Relaxed structures: P6/mmm YCo5(11-21) on P42/mnm IrO2(110)

1 cell of YCo5(11-21) on 2 of IrO2(110), with [2-1-1-3] along [001]; the film is strained by +4.9% and −2.9% in the plane and −1.1% along its normal. The learned potential PET-MAD placed the film on the substrate, for up to three pairs of terminations. DFT then relaxed up to 6 Å on each side of the interface, with the rest of the substrate held and the rest of the film rigid, and the same atoms of each slab alone.

The interface (30 Co, 16 Ir, 32 O and 6 Y atoms), relaxed in r2SCAN+rVV10:
84
Lattice="6.3177 0 0 0 6.3217 0 0 0 38.4" pbc="T T F"
O 0 0.019 6.97
O 3.158 0.019 6.97
Ir 1.58 0.017 8.117
Ir 4.739 0.017 8.117
O 1.579 1.975 8.083
O 4.738 1.975 8.083
O 1.58 4.38 8.077
O 4.739 4.38 8.077
Ir 0 3.179 8.203
Ir 3.159 3.179 8.203
O 3.158 0.012 9.369
O 6.317 0.012 9.369
O 0 3.142 10.12
O 3.158 3.142 10.12
O 1.579 1.211 11.315
O 4.738 1.211 11.315
Ir 1.579 3.159 11.318
Ir 4.738 3.159 11.318
O 1.58 5.105 11.306
O 4.739 5.105 11.306
Ir 0 6.32 11.313
Ir 3.159 6.32 11.313
O 0 3.161 12.538
O 3.159 3.161 12.538
O 0 0 13.281
O 3.159 0 13.281
Ir 1.568 0.012 14.511
Ir 4.725 0.015 14.504
O 1.555 1.962 14.498
O 4.718 1.964 14.49
Ir 3.133 3.172 14.476
Ir 6.292 3.181 14.476
O 1.56 4.387 14.474
O 4.714 4.39 14.47
O 3.147 0.004 15.708
O 6.28 0.058 15.735
O 3.091 3.147 16.413
O 6.244 3.274 16.405
Ir 4.659 3.243 17.607
Ir 1.504 3.28 17.6
O 1.496 5.238 17.583
Ir 6.209 0.086 17.804
Ir 3.023 0.16 17.794
O 4.661 1.312 17.845
O 4.593 5.211 17.811
O 1.44 1.35 17.916
O 6.263 3.466 18.836
O 3.062 3.123 18.896
Co 1.394 0.744 19.882
Y 3.61 4.885 19.99
Co 0.292 4.968 20.049
Co 3.615 1.562 20.067
Co 5.861 2.64 20.426
Co 5.618 0.464 21.119
Co 1.353 5.683 22.106
Co 3.471 0.355 22.207
Y 1.384 2.423 22.235
Co 4.479 2.48 22.229
Co 5.576 4.583 22.197
Co 3.359 4.516 23.209
Co 1.177 4.435 24.226
Co 2.198 0.206 24.252
Y 5.369 0.219 24.256
Co 3.246 2.342 24.307
Co 5.374 3.378 24.281
Co 1.055 2.275 25.314
Co 0.98 0.093 26.342
Co 3.086 1.146 26.342
Co 5.192 2.2 26.342
Y 3.086 4.307 26.342
Co 6.245 4.307 26.342
Co 5.117 0.018 27.37
Y 0.83 2.05 28.398
Co 3.989 2.05 28.398
Co 5.042 4.157 28.398
Co 0.83 5.211 28.398
Co 2.936 6.265 28.398
Co 2.861 4.083 29.427
Co 2.787 1.901 30.455
Co 4.893 2.954 30.455
Co 0.681 4.008 30.455
Co 1.734 6.115 30.455
Y 4.893 6.115 30.455
Co 0.606 1.826 31.483

The strained slab of P6/mmm YCo5(11-21) alone (30 Co and 6 Y atoms), relaxed in r2SCAN+rVV10:
36
Lattice="6.3177 0 0 0 6.3217 0 0 0 25.6" pbc="T T F"
Y 3.386 4.785 7.129
Co 1.255 0.639 7.176
Co 3.347 1.685 7.209
Co 5.561 2.652 7.175
Co 0.289 4.747 7.208
Co 5.426 0.505 8.092
Co 3.296 0.41 9.166
Y 1.132 2.529 9.189
Co 4.302 2.558 9.151
Co 5.33 4.694 9.164
Co 1.161 5.7 9.152
Co 3.176 4.575 10.2
Co 2.041 0.275 11.232
Y 5.202 0.281 11.242
Co 3.083 2.405 11.246
Co 5.195 3.44 11.232
Co 1.008 4.484 11.247
Co 0.914 2.312 12.286
Co 0.839 0.13 13.314
Co 2.945 1.184 13.314
Co 5.051 2.238 13.314
Y 2.945 4.345 13.314
Co 6.104 4.345 13.314
Co 4.976 0.055 14.342
Y 0.69 2.088 15.371
Co 3.848 2.088 15.371
Co 4.901 4.195 15.371
Co 0.69 5.249 15.371
Co 2.795 6.302 15.371
Co 2.721 4.12 16.399
Co 2.646 1.938 17.427
Co 4.752 2.992 17.427
Co 0.54 4.045 17.427
Co 1.593 6.153 17.427
Y 4.752 6.153 17.427
Co 0.465 1.863 18.456

The interface (30 Co, 16 Ir, 32 O and 6 Y atoms), relaxed in r2SCAN+rVV10:
84
Lattice="6.3177 0 0 0 6.3217 0 0 0 38.4" pbc="T T F"
O 0 0.019 7.34
O 3.158 0.019 7.34
O 1.58 4.38 8.448
O 4.739 4.38 8.448
Ir 1.58 0.017 8.488
Ir 4.739 0.017 8.488
O 1.579 1.975 8.453
O 4.738 1.975 8.453
Ir 0 3.179 8.573
Ir 3.159 3.179 8.573
O 3.158 0.012 9.739
O 6.317 0.012 9.739
O 0 3.142 10.491
O 3.158 3.142 10.491
O 1.579 1.211 11.685
O 4.738 1.211 11.685
Ir 1.579 3.159 11.688
Ir 4.738 3.159 11.688
O 1.58 5.105 11.677
O 4.739 5.105 11.677
Ir 0 6.32 11.684
Ir 3.159 6.32 11.684
O 0 3.161 12.908
O 3.159 3.161 12.908
O 0 0 13.651
O 3.159 0 13.651
O 1.583 1.94 14.845
O 4.74 1.937 14.837
Ir 0.002 3.146 14.855
Ir 3.165 3.151 14.854
O 1.582 4.364 14.879
O 4.741 4.364 14.867
Ir 1.577 6.316 14.873
Ir 4.74 6.313 14.862
O 3.171 0.021 16.056
O 6.299 6.296 16.091
O 6.31 3.05 16.798
O 3.175 3.15 16.796
O 1.572 1.09 17.91
Ir 1.574 3.027 17.977
Ir 4.754 3.082 18.019
O 1.529 4.978 18.131
Ir 3.124 6.169 18.104
O 4.677 1.125 18.241
O 4.735 5.012 18.155
Ir 6.273 6.247 18.172
O 0.048 2.882 19.304
O 3.156 3.144 19.288
Co 1.556 5.744 19.971
Y 3.582 1.366 20.465
Co 0.26 1.334 20.643
Co 3.455 4.604 20.603
Co 1.144 3.562 20.834
Co 5.66 5.502 20.778
Co 5.421 3.398 21.946
Co 5.398 1.188 22.728
Co 3.255 3.349 22.746
Co 1.202 2.263 22.784
Co 4.32 5.432 22.758
Y 1.226 5.493 22.809
Co 3.257 1.175 23.807
Co 5.236 0.043 24.868
Co 1.047 1.108 24.892
Co 2.072 3.2 24.872
Y 5.233 3.2 24.854
Co 3.148 5.315 24.896
Co 0.946 5.24 25.921
Y 2.977 0.951 26.95
Co 6.136 0.951 26.95
Co 0.871 3.058 26.95
Co 2.977 4.112 26.95
Co 5.083 5.165 26.95
Co 5.008 2.983 27.978
Co 4.933 0.801 29.006
Co 0.722 1.855 29.006
Co 2.828 2.908 29.006
Y 0.722 5.016 29.006
Co 3.881 5.016 29.006
Co 2.753 0.726 30.035
Co 0.572 0.652 31.063
Co 1.625 2.759 31.063
Y 4.784 2.759 31.063
Co 2.678 4.866 31.063
Co 4.784 5.92 31.063

The strained slab of P6/mmm YCo5(11-21) alone (30 Co and 6 Y atoms), relaxed in r2SCAN+rVV10:
36
Lattice="6.3177 0 0 0 6.3217 0 0 0 25.6" pbc="T T F"
Co 1.368 5.616 7.17
Y 3.474 1.402 8.094
Co 1.227 3.542 8.149
Co 5.612 5.476 8.149
Co 0.429 1.288 8.202
Co 3.36 4.676 8.202
Co 5.428 3.358 9.133
Co 5.37 1.254 10.18
Co 1.193 2.278 10.2
Co 3.325 3.301 10.182
Y 1.186 5.435 10.21
Co 4.35 5.442 10.2
Co 3.218 1.147 11.225
Co 5.24 0 12.259
Co 1.04 1.054 12.27
Co 2.071 3.171 12.259
Y 5.231 3.161 12.271
Co 3.123 5.289 12.268
Co 0.953 5.203 13.314
Y 2.984 0.913 14.342
Co 6.143 0.913 14.342
Co 0.878 3.021 14.342
Co 2.984 4.074 14.342
Co 5.09 5.128 14.342
Co 5.015 2.946 15.371
Co 4.94 0.764 16.399
Co 0.728 1.817 16.399
Co 2.834 2.871 16.399
Y 0.728 4.978 16.399
Co 3.887 4.978 16.399
Co 2.759 0.689 17.427
Co 0.579 0.614 18.456
Co 1.631 2.721 18.456
Y 4.79 2.721 18.456
Co 2.684 4.828 18.456
Co 4.79 5.882 18.456
